Relaxed structures from a DFT study of the etch step *TiCl2 + *O + HF(g) + HF(g) → *TiCl2-F + *O-H + HF(g) (HF splitting its H-F bond over TiCl2 and O, with a second HF as the proton's relay) on chlorinated rutile TiO2(110), with 2.6 terminal Cl and 2.6 bridging Cl per nm²

They can include metastable forms and reference structures, such as a clean host or a free molecule. Learned potentials proposed many of the starting structures, and made any amorphous part.

A slab (Cl6F2H14O75Ti36), relaxed in r2SCAN+rVV10 with the first 54 atoms held:
133
Lattice="10.9719 0 0 3.3121 10.4601 0 0 0 27.5" pbc="T T F"
H 0.694 0.504 6
H 3.074 2.247 6
H 5.455 3.991 6
H 7.835 5.734 6
H 10.216 7.477 6
H 12.597 9.221 6
H 6.2 1.511 6.433
O 2.484 1.582 6.391
O 4.865 3.325 6.391
H 8.581 3.255 6.433
H 10.962 4.998 6.433
O 7.245 5.068 6.391
H 2.371 6.741 6.433
O 9.626 6.812 6.391
H 4.751 8.485 6.433
O 12.007 8.555 6.391
H 7.132 10.228 6.433
O 3.415 10.299 6.391
O 6.676 0.872 7.001
O 9.057 2.615 7.001
O 11.438 4.358 7.001
O 2.846 6.102 7.001
O 5.227 7.845 7.001
O 7.608 9.588 7.001
Ti 0 0 8.27
Ti 5.486 0 8.27
O 9.032 0.152 8.27
O 4.321 1.591 8.27
Ti 2.381 1.743 8.27
Ti 7.867 1.743 8.27
O 11.413 1.895 8.27
O 6.701 3.335 8.27
Ti 4.761 3.487 8.27
Ti 10.247 3.487 8.27
O 2.821 3.639 8.27
O 9.082 5.078 8.27
Ti 1.656 5.23 8.27
Ti 7.142 5.23 8.27
O 5.202 5.382 8.27
O 11.463 6.821 8.27
Ti 4.037 6.973 8.27
Ti 9.523 6.973 8.27
O 7.583 7.125 8.27
O 2.871 8.565 8.27
Ti 6.417 8.717 8.27
Ti 11.903 8.717 8.27
O 9.963 8.869 8.27
O 5.252 10.308 8.27
O 6.676 0.872 9.538
O 9.057 2.615 9.538
O 11.438 4.358 9.538
O 2.846 6.102 9.538
O 5.227 7.845 9.538
O 7.608 9.588 9.538
O 0.027 -0.001 10.28
O 2.403 1.735 10.305
O 4.763 3.457 10.289
O 7.165 5.219 10.274
O 9.554 6.976 10.285
O 11.913 8.708 10.29
Ti 8.359 6.116 11.443
Ti 13.115 9.581 11.436
O 8.627 0.714 11.534
Ti 1.26 0.895 11.495
O 10.997 2.452 11.541
Ti 9.068 2.624 11.549
O 7.137 2.756 11.537
O 2.415 4.199 11.533
Ti 5.902 4.305 11.469
O 9.503 4.493 11.536
O 4.804 5.946 11.518
O 11.895 6.249 11.534
O 7.184 7.687 11.523
O 3.301 7.99 11.536
O 9.566 9.439 11.544
Ti 7.614 9.585 11.531
O 5.686 9.731 11.544
Ti 6.693 0.851 11.571
O 4.76 1.009 11.561
Ti 11.462 4.341 11.592
Ti 2.86 6.095 11.556
Ti 10.718 7.808 11.595
Ti 3.601 2.621 11.682
Ti 5.236 7.83 11.651
O 4.795 3.496 12.82
O 7.165 5.221 12.771
O 9.528 6.961 12.818
O 11.925 8.719 12.818
O 3.309 10.449 12.803
O 2.392 1.728 12.85
O 11.459 4.36 13.492
O 2.867 6.083 13.49
O 5.241 7.826 13.538
O 7.61 9.565 13.499
O 6.702 0.89 13.569
O 9.056 2.603 13.561
Ti 7.152 5.226 14.541
Ti 3.328 10.445 14.638
Ti 7.889 1.752 14.681
Ti 11.903 8.728 14.683
O 9.041 0.144 14.823
O 11.427 1.881 14.787
O 9.073 5.073 14.825
O 5.257 5.387 14.805
O 11.463 6.837 14.792
Ti 3.936 6.896 14.808
Ti 9.527 6.941 14.848
O 7.579 7.079 14.828
O 2.873 8.567 14.805
Ti 6.461 8.752 14.814
O 9.98 8.862 14.779
O 5.243 10.282 14.782
O 4.346 1.603 14.861
Ti 2.411 1.757 14.874
O 6.741 3.345 14.852
O 2.86 3.606 14.852
Ti 10.41 3.558 14.856
Ti 1.679 5.248 14.947
Ti 8.706 10.376 14.875
Ti 4.798 3.508 15.051
O 11.474 4.369 16.024
O 2.858 6.104 16.011
O 7.593 9.556 15.991
Cl 6.677 0.783 16.642
Cl 9.105 2.652 16.633
Cl 5.245 7.815 16.653
F 0.028 0.004 16.767
F 11.871 8.619 16.8
H 0.802 0.557 17.078
H 11.09 8.072 17.093
Cl 2.258 1.6 17.218
Cl 9.592 7.034 17.206
Cl 4.869 3.673 17.253

A slab (Cl6F2H14O75Ti36), relaxed in r2SCAN+rVV10 with the first 54 atoms held:
133
Lattice="10.9719 0 0 3.3121 10.4601 0 0 0 27.5" pbc="T T F"
H 0.694 0.504 6
H 3.074 2.247 6
H 5.455 3.991 6
H 7.835 5.734 6
H 10.216 7.477 6
H 12.597 9.221 6
H 6.2 1.511 6.433
O 2.484 1.582 6.391
O 4.865 3.325 6.391
H 8.581 3.255 6.433
H 10.962 4.998 6.433
O 7.245 5.068 6.391
H 2.371 6.741 6.433
O 9.626 6.812 6.391
H 4.751 8.485 6.433
O 12.007 8.555 6.391
H 7.132 10.228 6.433
O 3.415 10.299 6.391
O 6.676 0.872 7.001
O 9.057 2.615 7.001
O 11.438 4.358 7.001
O 2.846 6.102 7.001
O 5.227 7.845 7.001
O 7.608 9.588 7.001
Ti 0 0 8.27
Ti 5.486 0 8.27
O 9.032 0.152 8.27
O 4.321 1.591 8.27
Ti 2.381 1.743 8.27
Ti 7.867 1.743 8.27
O 11.413 1.895 8.27
O 6.701 3.335 8.27
Ti 4.761 3.487 8.27
Ti 10.247 3.487 8.27
O 2.821 3.639 8.27
O 9.082 5.078 8.27
Ti 1.656 5.23 8.27
Ti 7.142 5.23 8.27
O 5.202 5.382 8.27
O 11.463 6.821 8.27
Ti 4.037 6.973 8.27
Ti 9.523 6.973 8.27
O 7.583 7.125 8.27
O 2.871 8.565 8.27
Ti 6.417 8.717 8.27
Ti 11.903 8.717 8.27
O 9.963 8.869 8.27
O 5.252 10.308 8.27
O 6.676 0.872 9.538
O 9.057 2.615 9.538
O 11.438 4.358 9.538
O 2.846 6.102 9.538
O 5.227 7.845 9.538
O 7.608 9.588 9.538
O 0.026 0.003 10.279
O 2.399 1.736 10.305
O 4.762 3.459 10.289
O 7.161 5.22 10.274
O 9.55 6.977 10.283
O 11.917 8.715 10.285
Ti 13.105 9.579 11.416
O 8.626 0.716 11.54
Ti 1.259 0.903 11.497
O 10.998 2.455 11.547
Ti 9.064 2.63 11.534
O 7.136 2.755 11.536
O 2.415 4.202 11.537
Ti 5.912 4.32 11.452
O 9.504 4.492 11.532
O 4.801 5.947 11.525
Ti 8.372 6.128 11.473
O 11.896 6.249 11.529
O 7.179 7.69 11.528
O 3.299 7.991 11.535
O 9.564 9.442 11.547
Ti 7.605 9.591 11.517
O 5.685 9.732 11.543
Ti 6.694 0.85 11.571
O 4.759 1.009 11.56
Ti 11.465 4.343 11.594
Ti 2.851 6.104 11.552
Ti 10.685 7.795 11.617
Ti 3.61 2.63 11.688
Ti 5.236 7.829 11.654
O 4.797 3.495 12.822
O 7.164 5.215 12.77
O 9.527 6.959 12.805
O 11.923 8.713 12.819
O 3.313 10.446 12.804
O 2.397 1.728 12.855
O 11.46 4.379 13.499
O 2.852 6.092 13.497
O 5.231 7.832 13.542
O 7.601 9.569 13.499
O 6.695 0.892 13.575
O 9.054 2.618 13.557
Ti 7.16 5.229 14.539
Ti 3.312 10.452 14.629
Ti 7.913 1.754 14.664
Ti 11.903 8.692 14.659
O 9.033 0.162 14.797
O 11.427 1.891 14.783
O 9.075 5.082 14.833
O 5.258 5.39 14.802
Ti 3.941 6.887 14.802
O 7.567 7.083 14.82
O 2.86 8.569 14.823
Ti 6.438 8.762 14.833
O 9.971 8.865 14.807
O 5.239 10.287 14.788
Ti 8.685 10.369 14.832
O 4.358 1.603 14.876
Ti 2.395 1.767 14.872
O 6.742 3.342 14.86
O 2.86 3.608 14.856
Ti 10.403 3.587 14.852
O 11.458 6.855 14.871
Ti 4.809 3.502 15.047
Ti 1.685 5.248 14.966
Ti 9.497 6.967 15.046
O 11.471 4.369 16.034
O 2.872 6.099 16.019
O 7.59 9.561 15.986
Cl 9.099 2.65 16.628
Cl 6.686 0.741 16.704
Cl 5.242 7.818 16.662
F 0.021 0.024 16.766
F 11.845 8.943 16.822
H 11.237 9.673 16.989
H 0.799 0.574 17.073
Cl 2.255 1.607 17.221
Cl 4.877 3.669 17.252
Cl 9.425 6.963 17.256

A slab (Cl6F2H14O75Ti36), relaxed in r2SCAN+rVV10 with the first 54 atoms held:
133
Lattice="10.9719 0 0 3.3121 10.4601 0 0 0 27.5" pbc="T T F"
H 0.694 0.504 6
H 3.074 2.247 6
H 5.455 3.991 6
H 7.835 5.734 6
H 10.216 7.477 6
H 12.597 9.221 6
H 6.2 1.511 6.433
O 2.484 1.582 6.391
O 4.865 3.325 6.391
H 8.581 3.255 6.433
H 10.962 4.998 6.433
O 7.245 5.068 6.391
H 2.371 6.741 6.433
O 9.626 6.812 6.391
H 4.751 8.485 6.433
O 12.007 8.555 6.391
H 7.132 10.228 6.433
O 3.415 10.299 6.391
O 6.676 0.872 7.001
O 9.057 2.615 7.001
O 11.438 4.358 7.001
O 2.846 6.102 7.001
O 5.227 7.845 7.001
O 7.608 9.588 7.001
Ti 0 0 8.27
Ti 5.486 0 8.27
O 9.032 0.152 8.27
O 4.321 1.591 8.27
Ti 2.381 1.743 8.27
Ti 7.867 1.743 8.27
O 11.413 1.895 8.27
O 6.701 3.335 8.27
Ti 4.761 3.487 8.27
Ti 10.247 3.487 8.27
O 2.821 3.639 8.27
O 9.082 5.078 8.27
Ti 1.656 5.23 8.27
Ti 7.142 5.23 8.27
O 5.202 5.382 8.27
O 11.463 6.821 8.27
Ti 4.037 6.973 8.27
Ti 9.523 6.973 8.27
O 7.583 7.125 8.27
O 2.871 8.565 8.27
Ti 6.417 8.717 8.27
Ti 11.903 8.717 8.27
O 9.963 8.869 8.27
O 5.252 10.308 8.27
O 6.676 0.872 9.538
O 9.057 2.615 9.538
O 11.438 4.358 9.538
O 2.846 6.102 9.538
O 5.227 7.845 9.538
O 7.608 9.588 9.538
O 2.411 1.737 10.304
O 4.767 3.456 10.29
O 7.166 5.216 10.274
O 9.554 6.974 10.286
O 11.913 8.704 10.287
O 3.34 10.454 10.276
Ti 8.357 6.108 11.445
Ti 13.119 9.581 11.415
O 8.629 0.713 11.53
Ti 1.281 0.906 11.51
O 10.997 2.45 11.534
Ti 9.074 2.618 11.547
O 7.139 2.754 11.545
O 2.416 4.2 11.531
Ti 5.897 4.297 11.463
O 9.505 4.491 11.541
O 4.803 5.946 11.516
Ti 2.861 6.091 11.539
O 11.894 6.246 11.539
O 7.185 7.687 11.521
O 3.301 7.988 11.54
O 9.565 9.436 11.54
Ti 7.619 9.584 11.519
O 5.688 9.727 11.544
Ti 6.694 0.853 11.577
O 4.764 1.007 11.569
Ti 11.464 4.338 11.599
Ti 5.239 7.829 11.643
Ti 10.714 7.805 11.6
Ti 3.586 2.608 11.715
O 2.387 1.724 12.845
O 4.798 3.503 12.83
O 7.167 5.227 12.772
O 9.524 6.962 12.822
O 11.919 8.723 12.813
O 14.28 10.453 12.799
O 11.464 4.34 13.5
O 2.866 6.061 13.484
O 5.25 7.823 13.539
O 7.619 9.563 13.5
O 6.714 0.877 13.573
O 9.072 2.589 13.565
Ti 7.155 5.223 14.542
Ti 0.014 0.001 14.613
Ti 7.893 1.759 14.681
Ti 11.919 8.717 14.673
O 9.055 0.135 14.84
O 11.429 1.863 14.834
O 6.754 3.341 14.837
O 9.078 5.068 14.829
O 5.265 5.4 14.807
O 11.464 6.825 14.787
Ti 3.93 6.88 14.767
O 2.88 8.548 14.764
Ti 6.493 8.747 14.778
O 9.985 8.854 14.786
O 5.245 10.272 14.798
O 4.363 1.6 14.863
O 2.866 3.596 14.867
Ti 10.403 3.565 14.868
Ti 9.549 6.947 14.85
O 7.571 7.078 14.852
Ti 8.715 10.388 14.893
Ti 2.402 1.716 15.036
Ti 4.789 3.5 15.03
Ti 1.698 5.216 14.956
O 11.476 4.364 16.036
O 2.864 6.106 16.001
O 7.593 9.553 15.989
Cl 9.11 2.635 16.641
Cl 6.686 0.773 16.653
Cl 5.199 7.869 16.701
F 11.89 8.592 16.797
F 3.342 10.175 16.806
H 3.954 9.458 16.985
H 11.105 8.047 17.089
Cl 2.351 1.627 17.24
Cl 4.923 3.691 17.234
Cl 9.604 7.024 17.212

A slab (Cl6F2H14O75Ti36), relaxed in r2SCAN+rVV10 with the first 54 atoms held:
133
Lattice="10.9719 0 0 3.3121 10.4601 0 0 0 27.5" pbc="T T F"
H 0.694 0.504 6
H 3.074 2.247 6
H 5.455 3.991 6
H 7.835 5.734 6
H 10.216 7.477 6
H 12.597 9.221 6
H 6.2 1.511 6.433
O 2.484 1.582 6.391
O 4.865 3.325 6.391
H 8.581 3.255 6.433
H 10.962 4.998 6.433
O 7.245 5.068 6.391
H 2.371 6.741 6.433
O 9.626 6.812 6.391
H 4.751 8.485 6.433
O 12.007 8.555 6.391
H 7.132 10.228 6.433
O 3.415 10.299 6.391
O 6.676 0.872 7.001
O 9.057 2.615 7.001
O 11.438 4.358 7.001
O 2.846 6.102 7.001
O 5.227 7.845 7.001
O 7.608 9.588 7.001
Ti 0 0 8.27
Ti 5.486 0 8.27
O 9.032 0.152 8.27
O 4.321 1.591 8.27
Ti 2.381 1.743 8.27
Ti 7.867 1.743 8.27
O 11.413 1.895 8.27
O 6.701 3.335 8.27
Ti 4.761 3.487 8.27
Ti 10.247 3.487 8.27
O 2.821 3.639 8.27
O 9.082 5.078 8.27
Ti 1.656 5.23 8.27
Ti 7.142 5.23 8.27
O 5.202 5.382 8.27
O 11.463 6.821 8.27
Ti 4.037 6.973 8.27
Ti 9.523 6.973 8.27
O 7.583 7.125 8.27
O 2.871 8.565 8.27
Ti 6.417 8.717 8.27
Ti 11.903 8.717 8.27
O 9.963 8.869 8.27
O 5.252 10.308 8.27
O 6.676 0.872 9.538
O 9.057 2.615 9.538
O 11.438 4.358 9.538
O 2.846 6.102 9.538
O 5.227 7.845 9.538
O 7.608 9.588 9.538
O 0.039 0.001 10.258
O 2.422 1.745 10.295
O 4.773 3.471 10.308
O 7.161 5.223 10.302
O 9.527 6.96 10.294
O 11.907 8.694 10.263
Ti 13.111 9.577 11.343
O 8.628 0.706 11.507
Ti 1.301 0.932 11.491
Ti 6.694 0.851 11.549
O 11.004 2.454 11.524
Ti 9.073 2.618 11.542
O 7.135 2.751 11.536
O 2.417 4.204 11.546
Ti 5.927 4.317 11.481
O 9.507 4.493 11.537
O 4.801 5.95 11.541
O 11.895 6.246 11.535
O 7.18 7.691 11.548
O 3.3 7.992 11.532
O 9.566 9.437 11.539
Ti 7.607 9.586 11.53
O 5.689 9.731 11.547
O 4.765 1.01 11.569
Ti 11.465 4.346 11.579
Ti 2.858 6.099 11.564
Ti 8.342 6.091 11.555
Ti 10.648 7.768 11.568
Ti 3.614 2.63 11.721
Ti 5.238 7.827 11.66
O 2.381 1.725 12.836
O 9.541 6.964 12.824
O 11.934 8.733 12.771
O 14.271 10.44 12.759
O 4.799 3.496 12.852
O 7.171 5.218 12.853
O 9.054 2.603 13.511
O 11.444 4.353 13.501
O 2.861 6.092 13.509
O 7.623 9.575 13.515
O 6.723 0.893 13.561
O 5.241 7.826 13.56
Ti 11.903 8.733 14.55
Ti 3.33 10.444 14.526
Ti 7.889 1.76 14.653
Ti 7.168 5.227 14.687
O 11.388 1.85 14.807
O 2.825 3.587 14.844
Ti 10.386 3.57 14.828
Ti 3.935 6.888 14.83
O 11.502 6.864 14.814
Ti 6.489 8.729 14.816
O 10.01 8.888 14.797
O 5.225 10.271 14.774
O 9.065 0.145 14.864
O 4.331 1.584 14.862
O 6.751 3.338 14.899
O 9.099 5.087 14.896
O 5.249 5.388 14.858
O 7.611 7.111 14.877
O 2.855 8.581 14.869
Ti 8.695 10.403 14.885
Ti 2.363 1.708 15.018
Ti 4.756 3.495 15.032
Ti 1.685 5.218 14.968
Ti 9.581 6.985 15.056
O 11.443 4.336 16.03
O 2.858 6.08 16.029
O 7.608 9.576 16.005
F 9.135 2.605 16.068
Cl 6.784 0.843 16.643
Cl 5.193 7.911 16.664
Cl 2.165 1.524 17.219
Cl 4.675 3.509 17.23
Cl 9.812 7.183 17.249
Cl 7.143 5.428 17.44
H 8.907 2.756 17.651
H 7.763 4.36 17.908
F 8.597 3.082 18.481
